Relaxed point defects in ZnBe2S3 (Imm2)

Each is one defect in a periodic cell, named by the atoms that it adds and removes. Nearby atoms may have rearranged, and its site needn't be the most stable one. Unless it was free, the lattice is the bulk crystal's, which may come from another functional.

Li in place of one Be atom (Be17LiS27Zn9, charge +1), loosely relaxed in r2SCAN:
54
Lattice="10.6485 0 0 0 10.6717 0 5.3243 5.3358 7.5983" pbc="T T T"
Be 3.607 3.544 0.076
Be 7.059 3.54 0.079
Zn 10.622 10.63 0.175
Be 10.657 7.542 0.265
Li 10.649 3.149 0.659
S 5.33 3.422 1.242
S 1.768 7.205 1.18
S 5.332 7.204 1.181
S 8.894 7.207 1.181
S 2.034 3.442 1.399
S 8.617 3.435 1.41
S 1.789 10.749 1.476
S 5.307 10.707 1.477
S 8.821 10.745 1.49
Be 1.748 8.892 2.495
Be 5.332 8.862 2.47
Be 8.909 8.886 2.5
Zn 5.309 5.321 2.55
Zn 8.843 5.339 2.611
Zn 12.429 5.336 2.609
Be 5.333 12.481 2.608
Be 1.875 12.514 2.67
Be 8.789 12.513 2.675
S 3.5 8.748 3.593
S 7.154 8.739 3.593
S 10.653 8.802 3.697
S 10.657 12.588 3.762
S 3.616 12.507 3.887
S 7.041 12.506 3.892
S 10.64 5.38 4.028
S 3.572 5.371 4.073
S 7.055 5.372 4.073
Be 7.196 7.216 4.997
Be 14.121 7.216 4.996
Zn 7.135 10.523 5.046
Be 10.659 7.193 5.081
Zn 14.14 10.525 5.05
Zn 10.634 10.683 5.087
Be 7.139 14.224 5.126
Be 10.661 14.228 5.085
Be 14.179 14.222 5.128
S 5.333 7.627 6.054
S 8.886 7.28 6.272
S 12.426 7.277 6.273
S 5.314 9.738 6.31
S 8.892 14.132 6.277
S 12.421 14.13 6.28
S 5.331 14.187 6.31
S 8.847 10.674 6.549
S 12.426 10.672 6.549
Zn 8.879 5.374 7.582
Zn 12.378 5.372 7.586
Be 8.897 12.491 7.579
Be 12.423 12.489 7.581
